Relaxed structures from a DFT study of MoO2I adsorbed on Mo(110) precovered with 8.9 C per nm²

They can include metastable forms and reference structures, such as a clean host or a free molecule. Learned potentials proposed many of the starting structures, and made any amorphous part.

A slab (C10IMo65O2), relaxed in rev-vdW-DF2 with the first 32 atoms held:
78
Lattice="10.9074 0 0 -3.6358 10.2836 0 0 0 22.5" pbc="T T F"
Mo 0 0 6
Mo 2.727 0 6
Mo 5.454 0 6
Mo 8.181 0 6
Mo -0.909 2.571 6
Mo 1.818 2.571 6
Mo 4.545 2.571 6
Mo 7.272 2.571 6
Mo -1.818 5.142 6
Mo 0.909 5.142 6
Mo 3.636 5.142 6
Mo 6.363 5.142 6
Mo -2.727 7.713 6
Mo 0 7.713 6
Mo 2.727 7.713 6
Mo 5.454 7.713 6
Mo 0.909 1.285 8.226
Mo 3.636 1.285 8.226
Mo 6.363 1.285 8.226
Mo 9.089 1.285 8.226
Mo 0 3.856 8.226
Mo 2.727 3.856 8.226
Mo 5.454 3.856 8.226
Mo 8.181 3.856 8.226
Mo -0.909 6.427 8.226
Mo 1.818 6.427 8.226
Mo 4.545 6.427 8.226
Mo 7.272 6.427 8.226
Mo -1.818 8.998 8.226
Mo 0.909 8.998 8.226
Mo 3.636 8.998 8.226
Mo 6.363 8.998 8.226
Mo 5.367 0.07 10.29
Mo -1.824 5.16 10.345
Mo -3.547 10.219 10.315
Mo 1.794 2.521 10.363
Mo 7.205 2.568 10.395
Mo 5.517 7.755 10.378
Mo 4.5 2.568 10.547
Mo 0.898 5.101 10.502
Mo 3.615 5.148 10.489
Mo 6.367 5.15 10.475
Mo 0.026 7.664 10.525
Mo 8.198 7.66 10.539
Mo -0.899 10.261 10.525
Mo 2.822 7.817 10.584
Mo 8.201 0.056 10.718
Mo 9.899 2.548 10.781
C 2.933 9.613 11.825
C 9.86 0.802 11.902
Mo 1.011 1.075 12.64
Mo 2.367 3.621 12.628
Mo 8.064 3.945 12.55
C 6.553 5.367 12.592
Mo 4.911 6.619 12.606
C 2.821 0.073 12.744
Mo 6.371 1.328 12.726
C 0.723 4.808 12.711
Mo -0.979 5.854 12.7
Mo 1.937 6.498 12.657
Mo 6.485 9.124 12.668
Mo 0.992 9.369 12.652
Mo 5.195 3.741 12.764
Mo -1.789 8.512 12.759
C 3.607 5.148 12.864
C 0.084 7.585 12.876
Mo 3.964 8.968 13.384
Mo 8.857 1.454 13.559
Mo 3.56 1.589 13.789
Mo -0.088 3.304 13.9
Mo 7.36 6.6 13.958
C 5.723 7.844 14.05
C 7.045 2.744 14.066
C 1.749 2.35 14.208
Mo 8.426 3.925 15.04
O 9.537 2.242 15.234
O 7.645 5.659 15.548
I 0.063 4.929 16.201

A slab (C10IMo65O2), relaxed in rev-vdW-DF2 with the first 32 atoms held:
78
Lattice="10.9074 0 0 -3.6358 10.2836 0 0 0 22.5" pbc="T T F"
Mo 0 0 6
Mo 2.727 0 6
Mo 5.454 0 6
Mo 8.181 0 6
Mo -0.909 2.571 6
Mo 1.818 2.571 6
Mo 4.545 2.571 6
Mo 7.272 2.571 6
Mo -1.818 5.142 6
Mo 0.909 5.142 6
Mo 3.636 5.142 6
Mo 6.363 5.142 6
Mo -2.727 7.713 6
Mo 0 7.713 6
Mo 2.727 7.713 6
Mo 5.454 7.713 6
Mo 0.909 1.285 8.226
Mo 3.636 1.285 8.226
Mo 6.363 1.285 8.226
Mo 9.089 1.285 8.226
Mo 0 3.856 8.226
Mo 2.727 3.856 8.226
Mo 5.454 3.856 8.226
Mo 8.181 3.856 8.226
Mo -0.909 6.427 8.226
Mo 1.818 6.427 8.226
Mo 4.545 6.427 8.226
Mo 7.272 6.427 8.226
Mo -1.818 8.998 8.226
Mo 0.909 8.998 8.226
Mo 3.636 8.998 8.226
Mo 6.363 8.998 8.226
Mo 1.777 2.535 10.361
Mo 7.215 2.581 10.416
Mo 9.046 5.17 10.424
Mo 5.494 7.771 10.388
Mo -3.542 10.228 10.352
Mo 1.857 10.271 10.378
Mo 2.781 0.044 10.462
Mo 4.511 2.571 10.518
Mo 0.811 5.106 10.487
Mo 3.569 5.125 10.471
Mo 6.361 5.184 10.501
Mo -2.717 7.693 10.462
Mo 0.032 7.706 10.512
Mo 2.772 7.75 10.478
Mo 8.244 0.061 10.601
Mo 9.898 2.549 10.888
C 9.864 0.703 11.966
Mo 4.774 6.596 12.534
Mo 2.184 3.707 12.626
Mo 7.949 3.96 12.631
C 0.536 4.892 12.614
C 6.417 5.362 12.642
Mo 1.855 6.588 12.588
Mo -1.641 8.833 12.574
C 2.945 0.38 12.703
Mo 0.975 1.153 12.66
Mo 6.337 1.348 12.654
Mo 3.745 9.1 12.736
Mo 1.072 9.547 12.67
Mo 5.047 3.729 12.791
C 3.478 5.15 12.823
Mo -1.107 6.09 12.788
C 0.121 7.756 12.773
Mo 6.525 8.982 12.78
C 8.041 7.523 13.376
Mo 8.804 1.422 13.548
Mo -0.299 3.358 13.819
Mo 3.429 1.778 13.954
C 5.299 7.898 13.989
C 6.895 2.678 14.101
C 1.559 2.467 14.235
Mo 6.81 6.458 14.318
Mo 8.141 3.791 15.137
O 9.464 2.303 15.25
I -0.198 5.51 15.716
O 7.219 5.321 15.837

A slab (C10IMo65O2), relaxed in rev-vdW-DF2 with the first 32 atoms held:
78
Lattice="10.9074 0 0 -3.6358 10.2836 0 0 0 22.5" pbc="T T F"
Mo 0 0 6
Mo 2.727 0 6
Mo 5.454 0 6
Mo 8.181 0 6
Mo -0.909 2.571 6
Mo 1.818 2.571 6
Mo 4.545 2.571 6
Mo 7.272 2.571 6
Mo -1.818 5.142 6
Mo 0.909 5.142 6
Mo 3.636 5.142 6
Mo 6.363 5.142 6
Mo -2.727 7.713 6
Mo 0 7.713 6
Mo 2.727 7.713 6
Mo 5.454 7.713 6
Mo 0.909 1.285 8.226
Mo 3.636 1.285 8.226
Mo 6.363 1.285 8.226
Mo 9.089 1.285 8.226
Mo 0 3.856 8.226
Mo 2.727 3.856 8.226
Mo 5.454 3.856 8.226
Mo 8.181 3.856 8.226
Mo -0.909 6.427 8.226
Mo 1.818 6.427 8.226
Mo 4.545 6.427 8.226
Mo 7.272 6.427 8.226
Mo -1.818 8.998 8.226
Mo 0.909 8.998 8.226
Mo 3.636 8.998 8.226
Mo 6.363 8.998 8.226
Mo 5.369 0.109 10.295
Mo -3.519 10.162 10.319
Mo 1.791 2.533 10.391
Mo 9.061 5.106 10.401
Mo 5.488 7.738 10.368
Mo 2.732 0.021 10.518
Mo 4.499 2.593 10.509
Mo 7.222 2.586 10.467
Mo 0.883 5.122 10.494
Mo 6.374 5.132 10.494
Mo 3.617 5.174 10.509
Mo 8.178 7.616 10.507
Mo 0.025 7.717 10.49
Mo 2.789 7.831 10.55
Mo 8.225 0.016 10.677
Mo 9.937 2.532 10.697
C 9.901 0.676 11.822
C 2.915 9.62 11.788
Mo 1.944 6.603 12.648
Mo 4.982 6.679 12.573
Mo -1.785 8.618 12.63
Mo 0.952 1.146 12.656
Mo 6.447 1.292 12.742
Mo 2.309 3.683 12.655
Mo 7.991 3.883 12.678
C 0.718 4.882 12.682
C 6.53 5.326 12.721
Mo -0.933 5.991 12.659
Mo 0.947 9.471 12.65
C 2.787 0.178 12.788
Mo 5.092 3.814 12.769
C 3.578 5.265 12.825
Mo 6.462 9.03 12.805
C 0.113 7.712 12.873
Mo 8.949 1.284 13.423
Mo 3.841 8.959 13.45
Mo 3.485 1.699 13.938
Mo -0.297 3.496 13.859
Mo 7.634 6.555 13.863
C 5.37 2.339 14.09
C 8.984 4.952 14.139
C 1.552 2.453 14.187
O 6.956 8.296 14.77
Mo 5.621 9.607 15.26
O 4.002 8.757 15.442
I 9.507 1.94 16.135

A slab (C10Mo64), relaxed in rev-vdW-DF2 with the first 32 atoms held:
74
Lattice="10.9074 0 0 -3.6358 10.2836 0 0 0 22.5" pbc="T T F"
Mo 0 0 6
Mo 2.727 0 6
Mo 5.454 0 6
Mo 8.181 0 6
Mo -0.909 2.571 6
Mo 1.818 2.571 6
Mo 4.545 2.571 6
Mo 7.272 2.571 6
Mo -1.818 5.142 6
Mo 0.909 5.142 6
Mo 3.636 5.142 6
Mo 6.363 5.142 6
Mo -2.727 7.713 6
Mo 0 7.713 6
Mo 2.727 7.713 6
Mo 5.454 7.713 6
Mo 0.909 1.285 8.226
Mo 3.636 1.285 8.226
Mo 6.363 1.285 8.226
Mo 9.089 1.285 8.226
Mo 0 3.856 8.226
Mo 2.727 3.856 8.226
Mo 5.454 3.856 8.226
Mo 8.181 3.856 8.226
Mo -0.909 6.427 8.226
Mo 1.818 6.427 8.226
Mo 4.545 6.427 8.226
Mo 7.272 6.427 8.226
Mo -1.818 8.998 8.226
Mo 0.909 8.998 8.226
Mo 3.636 8.998 8.226
Mo 6.363 8.998 8.226
Mo 5.354 0.058 10.276
Mo -1.822 5.154 10.347
Mo 5.502 7.746 10.34
Mo -3.556 10.204 10.298
Mo 1.805 2.539 10.357
Mo 7.232 2.616 10.473
Mo 0.901 5.108 10.501
Mo 3.62 5.156 10.495
Mo 6.362 5.173 10.522
Mo 0.017 7.684 10.495
Mo 8.19 7.657 10.5
Mo -0.904 10.282 10.517
Mo 4.517 2.59 10.563
Mo 2.813 7.81 10.579
Mo 8.174 0.035 10.661
Mo 9.956 2.582 10.744
C 9.823 0.775 11.826
C 2.933 9.552 11.81
Mo 0.939 1.056 12.607
Mo 2.388 3.632 12.635
Mo 4.867 6.697 12.63
Mo 0.929 9.364 12.645
C 2.786 0.102 12.734
Mo 6.132 1.219 12.667
Mo 8.051 4.165 12.732
C 6.542 5.52 12.672
Mo -0.977 5.881 12.661
Mo 1.893 6.531 12.659
Mo -1.843 8.544 12.732
Mo 6.378 9.116 12.652
Mo 5.227 3.815 12.792
C 0.71 4.825 12.781
C 3.584 5.203 12.848
C 0.034 7.612 12.905
Mo 8.703 1.623 13.271
Mo 3.888 8.994 13.48
C 6.925 2.753 13.649
Mo -0.211 3.26 13.683
Mo 3.483 1.603 13.813
Mo 7.294 6.933 13.906
C 1.605 2.353 14.142
C 5.576 7.93 14.214
